Relaxed surfaces of TiCrGe (Pnma)

Miller indices refer to the conventional cell with roughly a = 6.5 Å, b = 3.6 Å, c = 7.7 Å. A slab's termination, or an adsorbate's site, needn't be the most stable one. Unless it was free, the lattice is the bulk crystal's, which may come from another functional.

A (210) slab (20 Cr, 20 Ge and 20 Ti atoms), relaxed in r2SCAN:
60
Lattice="7.8297 0 0 0 9.6673 0 0 0 25.5273" pbc="T T F"
Ge 4.92 0.418 7.244
Ge 6.825 5.252 7.244
Ti 6.42 2.682 7.722
Ti 5.324 7.516 7.722
Cr 3.509 2.362 8.018
Cr 4.443 4.743 8.01
Cr 0.405 7.196 8.018
Cr 7.301 9.577 8.01
Ge 1.095 1.782 8.27
Ge 2.82 6.615 8.27
Ti 1.237 4.395 8.426
Ti 2.678 9.228 8.426
Ge 5.008 3.046 9.853
Ge 6.736 7.88 9.853
Ti 5.236 0.43 9.96
Ti 6.508 5.263 9.96
Cr 0.488 0.104 10.301
Cr 7.407 2.463 10.263
Cr 3.426 4.938 10.301
Cr 4.338 7.297 10.263
Ti 2.555 2.131 10.729
Ti 1.36 6.965 10.729
Ge 1.062 4.368 10.965
Ge 2.853 9.202 10.965
Ge 6.768 0.852 12.161
Ge 4.976 5.686 12.161
Ti 5.266 3.09 12.388
Ti 6.479 7.924 12.388
Cr 4.389 0.354 12.747
Cr 7.355 5.188 12.747
Cr 0.474 2.703 12.78
Cr 3.44 7.537 12.78
Ti 2.564 4.801 13.139
Ti 1.351 9.635 13.139
Ge 2.854 2.205 13.365
Ge 1.061 7.039 13.365
Ge 6.768 3.523 14.562
Ge 4.976 8.356 14.562
Ti 6.47 0.926 14.797
Ti 5.274 5.76 14.797
Cr 4.403 2.954 15.226
Cr 7.341 7.787 15.226
Cr 3.492 0.595 15.264
Cr 0.423 5.428 15.264
Ti 1.321 2.628 15.567
Ti 2.594 7.461 15.567
Ge 1.094 0.011 15.674
Ge 2.821 4.845 15.674
Ti 6.593 3.497 17.101
Ti 5.152 8.33 17.101
Ge 5.009 1.276 17.257
Ge 6.735 6.11 17.257
Cr 7.424 0.695 17.508
Cr 3.387 3.148 17.517
Cr 4.32 5.529 17.508
Cr 0.528 7.982 17.517
Ti 2.506 0.376 17.804
Ti 1.409 5.209 17.804
Ge 1.005 2.639 18.283
Ge 2.91 7.473 18.283

A (101) slab (12 Cr, 12 Ge and 12 Ti atoms), relaxed in r2SCAN:
36
Lattice="3.5658 0 0 0 10.1932 0 0 0 28.6321" pbc="T T F"
Ge 0.891 0.702 7.236
Ti 2.674 2.572 7.711
Ti 0.891 8.353 8.07
Cr 2.674 5.916 8.289
Ge 0.891 4.153 8.692
Cr 2.674 0.033 8.934
Cr 0.891 1.809 9.66
Ge 2.674 7.918 9.925
Cr 0.891 6.202 10.207
Ti 2.674 3.823 10.749
Ti 0.891 9.313 11.192
Ge 2.674 1.114 11.26
Ge 0.891 4.891 12.345
Ti 2.674 6.908 12.465
Ti 0.891 2.163 12.855
Cr 2.674 10.009 13.395
Ge 0.891 8.303 13.763
Cr 2.674 4.217 13.959
Cr 0.891 5.978 14.672
Ge 2.674 1.893 14.868
Cr 0.891 0.186 15.235
Ti 2.674 8.032 15.776
Ti 0.891 3.287 16.166
Ge 2.674 5.304 16.285
Ti 2.674 0.882 17.439
Ge 0.891 9.08 17.37
Ti 0.891 6.372 17.882
Cr 2.674 3.993 18.424
Ge 0.891 2.277 18.706
Cr 2.674 8.386 18.971
Cr 0.891 10.162 19.696
Ge 2.674 6.042 19.94
Cr 0.891 4.278 20.343
Ti 2.674 1.841 20.56
Ti 0.891 7.624 20.919
Ge 2.674 9.493 21.396

A (112) slab (20 Cr, 20 Ge and 20 Ti atoms), relaxed in r2SCAN:
60
Lattice="7.4372 0 0 3.4192 10.0236 0 0 0 25.8383" pbc="T T F"
Cr 5.979 0.853 7.314
Ge 7.698 8.989 7.275
Ge 3.25 6.718 7.427
Ti 5.304 8.434 7.931
Cr 5.419 5.506 8.044
Cr 2.995 4.281 8.052
Ti 7.782 3.298 8.182
Ge 5.207 3.018 8.3
Ti 8.219 6.555 8.265
Ge 0.774 0.699 8.518
Ti 3.295 1.201 8.455
Cr 9.945 8.788 8.645
Ge 6.12 7.069 9.882
Cr 7.64 9.036 9.863
Ge 9.003 4.788 10.007
Ti 3.573 6.544 10.178
Ti 6.109 1.349 10.282
Cr 1.393 2.332 10.396
Cr 3.787 3.525 10.367
Ti 6.466 4.508 10.548
Ti 4.912 9.427 10.777
Ge 3.579 1.124 11.053
Ge 9.817 8.813 11.144
Cr 8.283 6.83 11.199
Ge 4.418 5.115 12.185
Ge 7.312 2.797 12.333
Cr 5.946 7.078 12.348
Ti 1.915 4.535 12.63
Ti 7.776 9.389 12.821
Cr 7.136 0.395 12.905
Cr 2.011 1.559 12.933
Ti 4.789 2.588 13.018
Ti 3.214 7.442 13.209
Cr 6.62 4.899 13.49
Ge 5.254 9.18 13.506
Ge 8.148 6.863 13.654
Cr 4.283 5.148 14.639
Ge 2.749 3.165 14.695
Ge 5.568 0.831 14.784
Ti 7.655 2.55 15.061
Ti 6.101 7.469 15.292
Cr 3.736 9.645 15.444
Cr 8.781 8.453 15.468
Ti 3.038 0.606 15.555
Ti 8.993 5.433 15.659
Ge 3.563 7.19 15.832
Cr 4.926 2.94 15.976
Ge 6.447 4.908 15.956
Cr 2.622 3.19 17.195
Ge 0.936 1.256 17.319
Ti 5.852 0.751 17.383
Ge 7.357 8.957 17.533
Ti 4.347 5.417 17.571
Ti 4.783 8.681 17.658
Cr 7.143 6.47 17.798
Cr 9.57 7.698 17.785
Ti 7.261 3.543 17.908
Ge 1.878 5.262 18.411
Cr 3.168 1.098 18.523
Ge 4.868 2.986 18.564

A (111) slab (16 Cr, 16 Ge and 16 Ti atoms), relaxed in r2SCAN:
48
Lattice="7.4372 0 0 1.7096 8.4318 0 0 0 25.9608" pbc="T T F"
Cr 7.239 0.008 7.398
Cr 4.277 5.039 7.74
Ti 6.29 7.369 7.868
Ge 2.568 3.224 8.121
Ge 3.696 7.456 8.097
Ti 1.584 5.709 8.617
Ge 5.53 1.108 8.881
Ti 7.643 2.767 8.928
Ge 6.516 5.078 8.951
Cr 4.756 3.347 9.591
Ti 2.978 1.007 9.668
Cr 2.013 8.408 9.856
Cr 7.1 7.264 10.226
Ti 4.407 6.275 10.4
Cr 2.504 3.915 10.624
Ge 1.863 6.281 11.148
Ge 0.987 2.004 11.189
Ti 7.238 4.528 11.421
Ti 5.89 1.557 11.616
Ge 5.564 8.281 11.89
Ge 4.718 4.075 11.95
Cr 3.188 2.181 12.429
Ti 3.062 8.243 12.627
Cr 7.722 7.251 12.815
Cr 5.443 6.129 13.146
Ti 2.665 5.137 13.334
Cr 0.83 2.767 13.532
Ge 6.737 0.873 14.011
Ge 7.601 5.099 14.071
Ti 5.565 3.391 14.345
Ti 4.217 0.42 14.54
Ge 3.031 2.944 14.772
Ge 3.864 7.099 14.813
Cr 1.514 1.033 15.337
Ti 8.758 7.105 15.561
Cr 6.065 6.116 15.735
Cr 3.714 4.971 16.105
Ti 1.04 3.941 16.293
Cr 6.699 1.601 16.37
Ti 3.812 2.181 17.032
Ge 6.649 8.302 17.01
Ge 5.924 3.84 17.08
Ti 4.144 7.671 17.344
Ge 1.45 1.724 17.84
Ge 2.031 5.924 17.864
Ti 6.875 6.01 18.093
Cr 8.888 8.341 18.22
Cr 4.216 4.94 18.563
